Relaxed structures: P-3m1 MgCl2(0001) on R-3c IrF3(0001)

7 cells of MgCl2(0001) on 4 of IrF3(0001), with [41-50] along [2-1-10]; the film is strained by +2.2% and +2.2% in the plane and −1.3% along its normal. The learned potential PET-MAD placed the film on the substrate, for up to three pairs of terminations. DFT then relaxed up to 6 Å on each side of the interface, with the rest of the substrate held and the rest of the film rigid, and the same atoms of each slab alone.

The interface (56 Cl, 96 F, 32 Ir and 28 Mg atoms), relaxed in r2SCAN+rVV10:
212
Lattice="4.8882 8.4665 0 -9.7763 0 0 0 0 53.76" pbc="T T F"
F -8.791 0.244 7.182
F -3.903 0.244 7.182
F -7.937 3.008 7.311
F -3.049 3.008 7.311
Ir -4.763 2.086 7.439
Ir 0.125 2.086 7.439
F -6.418 0.984 7.55
F -1.53 0.984 7.55
F -5.605 3.898 7.63
F -0.717 3.898 7.63
F -3.096 5.57 7.63
F 1.792 5.57 7.63
F -0.995 6.98 7.815
F 3.893 6.98 7.815
Ir -7.262 4.221 8.737
Ir -2.374 4.221 8.737
Ir -0.247 8.421 8.74
Ir 4.642 8.421 8.74
F -6.492 2.744 9.931
F -1.604 2.744 9.931
F -4.053 4.272 9.86
F 0.835 4.272 9.86
F -4.108 7.122 9.878
F 0.78 7.122 9.878
F -4.155 1.344 10.046
F 0.733 1.344 10.046
F -1.68 5.597 10.017
F 3.208 5.597 10.017
F -1.677 8.319 10.102
F 3.212 8.319 10.102
Ir -7.351 1.391 11.134
Ir -2.462 1.391 11.134
Ir -4.879 5.655 11.087
Ir 0.009 5.655 11.087
F -8.197 0 12.265
F -3.309 0 12.265
F -5.678 1.367 12.265
F -0.789 1.367 12.265
F -3.234 2.866 12.265
F 1.655 2.866 12.265
F -5.753 4.233 12.265
F -0.865 4.233 12.265
F -3.234 5.601 12.265
F 1.655 5.601 12.265
F -0.789 7.099 12.265
F 4.099 7.099 12.265
Ir -4.888 2.822 13.399
Ir 0 2.822 13.399
Ir -2.444 7.056 13.399
Ir 2.444 7.056 13.399
F -6.543 0.044 14.533
F -1.655 0.044 14.533
F -8.911 1.411 14.533
F -4.023 1.411 14.533
F -6.543 2.778 14.533
F -1.655 2.778 14.533
F -4.099 4.277 14.533
F 0.79 4.277 14.533
F -6.467 5.644 14.533
F -1.579 5.644 14.533
F -4.099 7.012 14.533
F 0.79 7.012 14.533
Ir -4.888 0 15.666
Ir 0 0 15.666
Ir -2.444 4.233 15.666
Ir 2.444 4.233 15.666
F -5.678 1.455 16.8
F -0.789 1.455 16.8
F -3.309 2.822 16.8
F 1.579 2.822 16.8
F -5.678 4.19 16.8
F -0.789 4.19 16.8
F -3.234 5.688 16.8
F 1.655 5.688 16.8
F -0.865 7.056 16.8
F 4.023 7.056 16.8
F -3.234 8.423 16.8
F 1.655 8.423 16.8
Ir -7.332 1.411 17.934
Ir -2.444 1.411 17.934
Ir -4.888 5.644 17.934
Ir 0 5.644 17.934
F -6.511 2.873 19.027
F -8.948 1.338 19.118
F -4.084 1.376 19.081
F -1.626 2.848 19.056
F 0.888 4.248 19.052
F -3.956 4.29 19.064
F 3.222 5.601 19.051
F -1.678 5.69 19.053
F -4.101 7.076 19.103
F 0.785 7.064 19.112
F -1.634 8.431 19.073
F 3.266 8.428 19.069
Ir 0.031 2.838 20.179
Ir -4.846 2.877 20.156
Ir 2.449 7.021 20.24
Ir -2.48 7.067 20.305
F -0.81 4.416 21.105
F -5.751 1.438 21.211
F -8.007 2.943 21.194
F -3.14 2.926 21.208
F -5.622 4.41 21.223
F -0.795 1.347 21.273
F -5.671 7.062 21.369
F 1.694 8.448 21.398
F 1.632 5.589 21.459
F -0.877 7.063 21.512
F -3.343 8.433 21.507
F -3.239 5.715 21.587
Ir -4.864 0.104 22.476
Ir -7.108 4.276 22.529
Ir -2.205 4.251 22.503
Ir 4.789 8.431 22.673
F -3.91 1.653 23.234
F -1.18 2.746 23.293
F -6.484 0.42 23.63
F -6.416 5.67 23.569
F -5.807 3.272 23.701
F -1.234 5.375 23.711
F 0.793 7.407 23.793
Ir -7.45 2.153 23.865
F -4.275 7.136 23.896
F 0.644 1.208 24.017
F 1.328 3.946 24.006
F -1.633 0.133 24.057
F -3.253 3.802 24.254
Ir -2.459 1.94 24.559
Cl -4.027 1.262 26.241
Cl -0.845 2.45 26.296
Cl -7.668 0.132 26.503
Cl 0.021 6.124 26.467
Cl 3.544 7.25 26.529
Cl -6.94 3.805 26.626
Cl -3.514 4.987 26.645
Mg 1.458 7.701 27.712
Mg -0.027 0.42 27.764
Mg -2.05 6.57 27.79
Mg -6.424 1.763 27.87
Mg -2.803 2.966 27.854
Mg 0.756 4.279 27.863
Mg -5.54 5.374 27.976
Cl -2.112 0.918 29.095
Cl 1.232 2.155 29.107
Cl -0.621 8.249 29.057
Cl -4.884 3.226 29.199
Cl -1.345 4.522 29.169
Cl 2.107 5.808 29.272
Cl -4.124 7.021 29.251
Cl 0.002 0.522 32.257
Cl -6.282 1.732 32.257
Cl -2.791 2.941 32.257
Cl 0.701 4.151 32.257
Cl -5.584 5.36 32.257
Cl -2.093 6.57 32.257
Cl 1.399 7.779 32.257
Mg -2.092 0.925 33.594
Mg -8.377 2.135 33.594
Mg -4.886 3.344 33.594
Mg -1.394 4.554 33.594
Mg 2.097 5.763 33.594
Mg -4.187 6.973 33.594
Mg -0.696 8.182 33.594
Cl -7.679 0.119 34.928
Cl -4.187 1.328 34.928
Cl -0.696 2.538 34.928
Cl -6.981 3.747 34.928
Cl -3.489 4.957 34.928
Cl 0.002 6.166 34.928
Cl 3.494 7.376 34.928
Cl 0.002 0.522 38.026
Cl -6.282 1.732 38.026
Cl -2.791 2.941 38.026
Cl 0.701 4.151 38.026
Cl -5.584 5.36 38.026
Cl -2.093 6.57 38.026
Cl 1.399 7.779 38.026
Mg -2.092 0.925 39.362
Mg -8.377 2.135 39.362
Mg -4.886 3.344 39.362
Mg -1.394 4.554 39.362
Mg 2.097 5.763 39.362
Mg -4.187 6.973 39.362
Mg -0.696 8.182 39.362
Cl -7.679 0.119 40.697
Cl -4.187 1.328 40.697
Cl -0.696 2.538 40.697
Cl -6.981 3.747 40.697
Cl -3.489 4.957 40.697
Cl 0.002 6.166 40.697
Cl 3.494 7.376 40.697
Cl 0.002 0.516 43.782
Cl -6.283 1.725 43.782
Cl -2.792 2.935 43.782
Cl 0.7 4.145 43.782
Cl -5.585 5.354 43.782
Cl -2.093 6.564 43.782
Cl 1.398 7.773 43.782
Mg -2.094 0.917 45.117
Mg -8.378 2.127 45.117
Mg -4.887 3.336 45.117
Mg -1.395 4.546 45.117
Mg 2.096 5.755 45.117
Mg -4.189 6.965 45.117
Mg -0.697 8.175 45.117
Cl -7.68 0.114 46.464
Cl -4.188 1.323 46.464
Cl -0.697 2.533 46.464
Cl -6.982 3.742 46.464
Cl -3.49 4.952 46.464
Cl 0.002 6.161 46.464
Cl 3.493 7.371 46.464

The strained slab of P-3m1 MgCl2(0001) alone (56 Cl and 28 Mg atoms), relaxed in r2SCAN+rVV10:
84
Lattice="4.8882 8.4665 0 -9.7763 0 0 0 0 33.6" pbc="T T F"
Cl -7.7 0.09 6.801
Cl -4.212 1.3 6.799
Cl -0.719 2.507 6.801
Cl -7.005 3.717 6.803
Cl -3.512 4.928 6.801
Cl -0.02 6.138 6.8
Cl 3.47 7.348 6.801
Mg -0.021 0.494 8.15
Mg -6.305 1.704 8.148
Mg -2.814 2.912 8.147
Mg 0.676 4.125 8.148
Mg -5.608 5.334 8.146
Mg -2.116 6.544 8.147
Mg 1.375 7.753 8.146
Cl -2.114 0.896 9.483
Cl -8.398 2.107 9.482
Cl -4.907 3.318 9.48
Cl -1.419 4.525 9.483
Cl 2.076 5.738 9.483
Cl -4.211 6.944 9.484
Cl -0.717 8.152 9.484
Cl -0.017 0.495 12.594
Cl -6.302 1.704 12.594
Cl -2.811 2.914 12.594
Cl 0.681 4.123 12.594
Cl -5.604 5.333 12.594
Cl -2.112 6.542 12.594
Cl 1.379 7.752 12.594
Mg -2.112 0.898 13.931
Mg -8.397 2.107 13.931
Mg -4.906 3.317 13.931
Mg -1.414 4.526 13.931
Mg 2.078 5.736 13.931
Mg -4.207 6.945 13.931
Mg -0.716 8.155 13.931
Cl -7.699 0.091 15.265
Cl -4.207 1.301 15.265
Cl -0.716 2.51 15.265
Cl -7.001 3.72 15.265
Cl -3.509 4.929 15.265
Cl -0.017 6.139 15.265
Cl 3.474 7.348 15.265
Cl -0.017 0.495 18.363
Cl -6.302 1.704 18.363
Cl -2.811 2.914 18.363
Cl 0.681 4.123 18.363
Cl -5.604 5.333 18.363
Cl -2.112 6.542 18.363
Cl 1.379 7.752 18.363
Mg -2.112 0.898 19.699
Mg -8.397 2.107 19.699
Mg -4.906 3.317 19.699
Mg -1.414 4.526 19.699
Mg 2.078 5.736 19.699
Mg -4.207 6.945 19.699
Mg -0.716 8.155 19.699
Cl -7.699 0.091 21.034
Cl -4.207 1.301 21.034
Cl -0.716 2.51 21.034
Cl -7.001 3.72 21.034
Cl -3.509 4.929 21.034
Cl -0.017 6.139 21.034
Cl 3.474 7.348 21.034
Cl -0.018 0.488 24.119
Cl -6.303 1.698 24.119
Cl -2.812 2.908 24.119
Cl 0.68 4.117 24.119
Cl -5.605 5.327 24.119
Cl -2.113 6.536 24.119
Cl 1.378 7.746 24.119
Mg -2.114 0.89 25.454
Mg -8.398 2.099 25.454
Mg -4.907 3.309 25.454
Mg -1.415 4.519 25.454
Mg 2.076 5.728 25.454
Mg -4.209 6.938 25.454
Mg -0.717 8.147 25.454
Cl -7.7 0.086 26.801
Cl -4.208 1.296 26.801
Cl -0.717 2.505 26.801
Cl -7.001 3.715 26.801
Cl -3.51 4.924 26.801
Cl -0.018 6.134 26.801
Cl 3.473 7.343 26.801

The interface (56 Cl, 96 F, 32 Ir and 28 Mg atoms), relaxed in r2SCAN+rVV10:
212
Lattice="4.8882 8.4665 0 -9.7763 0 0 0 0 53.76" pbc="T T F"
F -5.89 3.085 7.359
F -1.002 3.085 7.359
F -1.847 5.854 7.437
F 3.041 5.854 7.437
Ir -5.022 4.928 7.597
Ir -0.134 4.928 7.597
F -3.371 3.816 7.722
F 1.517 3.816 7.722
F -4.17 6.734 7.778
F 0.719 6.734 7.778
F -1.794 8.405 7.775
F 3.094 8.405 7.775
F -8.799 1.347 7.961
F -3.911 1.347 7.961
Ir -4.644 2.783 8.905
Ir 0.244 2.783 8.905
Ir -2.508 7.048 8.882
Ir 2.38 7.048 8.882
F -5.668 1.48 10.036
F -0.78 1.48 10.036
F -0.826 7.103 10.01
F 4.062 7.103 10.01
F -3.28 5.569 10.087
F 1.609 5.569 10.087
F -8.084 2.677 10.25
F -3.195 2.677 10.25
F -5.617 4.165 10.21
F -0.728 4.165 10.21
F -3.203 8.415 10.171
F 1.685 8.415 10.171
Ir -4.891 0.01 11.241
Ir -0.003 0.01 11.241
Ir -7.311 4.212 11.286
Ir -2.423 4.212 11.286
F -4.099 1.455 12.416
F 0.79 1.455 12.416
F -6.467 2.822 12.416
F -1.579 2.822 12.416
F -4.099 4.19 12.416
F 0.79 4.19 12.416
F -1.655 5.688 12.416
F 3.234 5.688 12.416
F -4.023 7.056 12.416
F 0.865 7.056 12.416
F -1.655 8.423 12.416
F 3.234 8.423 12.416
Ir -7.332 1.411 13.55
Ir -2.444 1.411 13.55
Ir -4.888 5.644 13.55
Ir 0 5.644 13.55
F -8.197 0 14.683
F -3.309 0 14.683
F -5.678 1.367 14.683
F -0.789 1.367 14.683
F -3.234 2.866 14.683
F 1.655 2.866 14.683
F -5.753 4.233 14.683
F -0.865 4.233 14.683
F -3.234 5.601 14.683
F 1.655 5.601 14.683
F -0.789 7.099 14.683
F 4.099 7.099 14.683
Ir -4.888 2.822 15.817
Ir 0 2.822 15.817
Ir -2.444 7.056 15.817
Ir 2.444 7.056 15.817
F -6.543 0.044 16.95
F -1.655 0.044 16.95
F -8.911 1.411 16.95
F -4.023 1.411 16.95
F -6.543 2.778 16.95
F -1.655 2.778 16.95
F -4.099 4.277 16.95
F 0.79 4.277 16.95
F -6.467 5.644 16.95
F -1.579 5.644 16.95
F -4.099 7.012 16.95
F 0.79 7.012 16.95
Ir -4.888 0 18.084
Ir 0 0 18.084
Ir -2.444 4.233 18.084
Ir 2.444 4.233 18.084
F -5.682 1.444 19.23
F -0.807 1.435 19.233
F -3.288 2.807 19.22
F 1.576 2.816 19.212
F -5.683 4.199 19.233
F -0.799 4.21 19.236
F -3.249 5.701 19.192
F 1.672 5.681 19.235
F -0.861 7.063 19.225
F 4.016 7.073 19.228
F -3.23 8.427 19.208
F 1.651 8.429 19.224
Ir -7.34 1.407 20.364
Ir -2.455 1.399 20.391
Ir -4.881 5.662 20.359
Ir 0.014 5.663 20.366
F -4.065 7.132 21.45
F -6.441 0.041 21.52
F -4.103 1.413 21.513
F 0.756 1.413 21.464
F -6.543 2.845 21.491
F -1.689 2.864 21.528
F -4.021 4.245 21.461
F 0.864 4.26 21.498
F -1.639 5.679 21.482
F 0.886 7.078 21.475
F -6.471 5.588 21.566
F 3.247 8.44 21.558
Ir -4.909 2.841 22.648
Ir -0.039 2.851 22.649
Ir 2.476 7.02 22.742
Ir -2.431 7.121 22.66
F -0.781 4.243 23.739
F -3.406 5.754 23.715
F -5.632 1.518 23.82
F -0.818 1.569 23.805
F -8.171 2.749 23.768
F -5.751 4.23 23.772
F -0.886 7.059 23.761
F -3.21 8.396 23.833
F 1.651 8.372 23.776
F -3.343 2.967 23.872
F 1.683 5.596 23.946
F 3.954 7.021 23.929
Ir -7.31 4.036 25.018
Ir -2.895 4.47 25.133
Cl -6.584 1.994 26.314
Cl -2.134 6.414 26.264
Cl -0.217 0.452 26.408
Cl -2.681 2.59 26.446
Cl 0.54 4.074 26.439
Cl 1.148 7.719 26.441
Cl -6.046 5.407 26.452
Mg -7.952 0.007 27.502
Mg -4.407 1.274 27.619
Mg -3.701 4.845 27.582
Mg -0.172 6.142 27.75
Mg 3.205 7.433 27.755
Mg -0.798 2.355 27.908
Mg -7.211 3.738 28.018
Cl -4.39 6.829 28.938
Cl -1.04 8.22 28.913
Cl -5.007 3.281 29.031
Cl -1.561 4.488 29.015
Cl -2.345 0.848 29.184
Cl -8.53 2.006 29.17
Cl 1.834 5.755 29.213
Cl -0.204 0.461 32.165
Cl -6.489 1.671 32.165
Cl -2.998 2.88 32.165
Cl 0.494 4.09 32.165
Cl -5.791 5.299 32.165
Cl -2.299 6.509 32.165
Cl 1.192 7.718 32.165
Mg -7.886 0.058 33.501
Mg -4.394 1.268 33.501
Mg -0.902 2.477 33.501
Mg -7.187 3.687 33.501
Mg -3.696 4.896 33.501
Mg -0.204 6.106 33.501
Mg 3.287 7.315 33.501
Cl -2.3 0.864 34.836
Cl 1.192 2.074 34.836
Cl -5.093 3.283 34.836
Cl -1.601 4.493 34.836
Cl 1.89 5.702 34.836
Cl -4.394 6.912 34.836
Cl -0.903 8.121 34.836
Cl -0.204 0.461 37.933
Cl -6.489 1.671 37.933
Cl -2.998 2.88 37.933
Cl 0.494 4.09 37.933
Cl -5.791 5.299 37.933
Cl -2.299 6.509 37.933
Cl 1.192 7.718 37.933
Mg -7.886 0.058 39.27
Mg -4.394 1.268 39.27
Mg -0.902 2.477 39.27
Mg -7.187 3.687 39.27
Mg -3.696 4.896 39.27
Mg -0.204 6.106 39.27
Mg 3.287 7.315 39.27
Cl -2.3 0.864 40.604
Cl 1.192 2.074 40.604
Cl -5.093 3.283 40.604
Cl -1.601 4.493 40.604
Cl 1.89 5.702 40.604
Cl -4.394 6.912 40.604
Cl -0.903 8.121 40.604
Cl -0.21 0.459 43.69
Cl -6.495 1.668 43.69
Cl -3.003 2.878 43.69
Cl 0.488 4.087 43.69
Cl -5.796 5.297 43.69
Cl -2.305 6.506 43.69
Cl 1.187 7.716 43.69
Mg -7.893 0.055 45.025
Mg -4.402 1.265 45.025
Mg -0.91 2.474 45.025
Mg -7.195 3.684 45.025
Mg -3.703 4.893 45.025
Mg -0.212 6.103 45.025
Mg 3.28 7.312 45.025
Cl -2.304 0.863 46.372
Cl 1.187 2.072 46.372
Cl -5.098 3.281 46.372
Cl -1.606 4.491 46.372
Cl 1.886 5.7 46.372
Cl -4.399 6.91 46.372
Cl -0.908 8.12 46.372
